Relaxed crystal structures

PtAlO4 (Cmmm), relaxed in r2SCAN:
{"group": "Cmmm", "cell": {"a": 6.233, "b": 6.365, "c": 2.995}, "sites": [["Pt", "2a", 0, 0, 0], ["Al", "2c", 0.5, 0, 0.5], ["O", "4g", 0.3132, 0, 0], ["O", "4j", 0, 0.2, 0.5]]}

PtAlO4 (I41md), relaxed in PBE0:
{"group": "I4_1md", "cell": {"a": 6.262, "c": 5.966}, "sites": [["Pt", "4a", 0, 0, 0], ["Al", "4a", 0, 0, 0.4847], ["O", "8b", 0, 0.302, 0.5021], ["O", "8b", 0, 0.307, 0.9879]]}
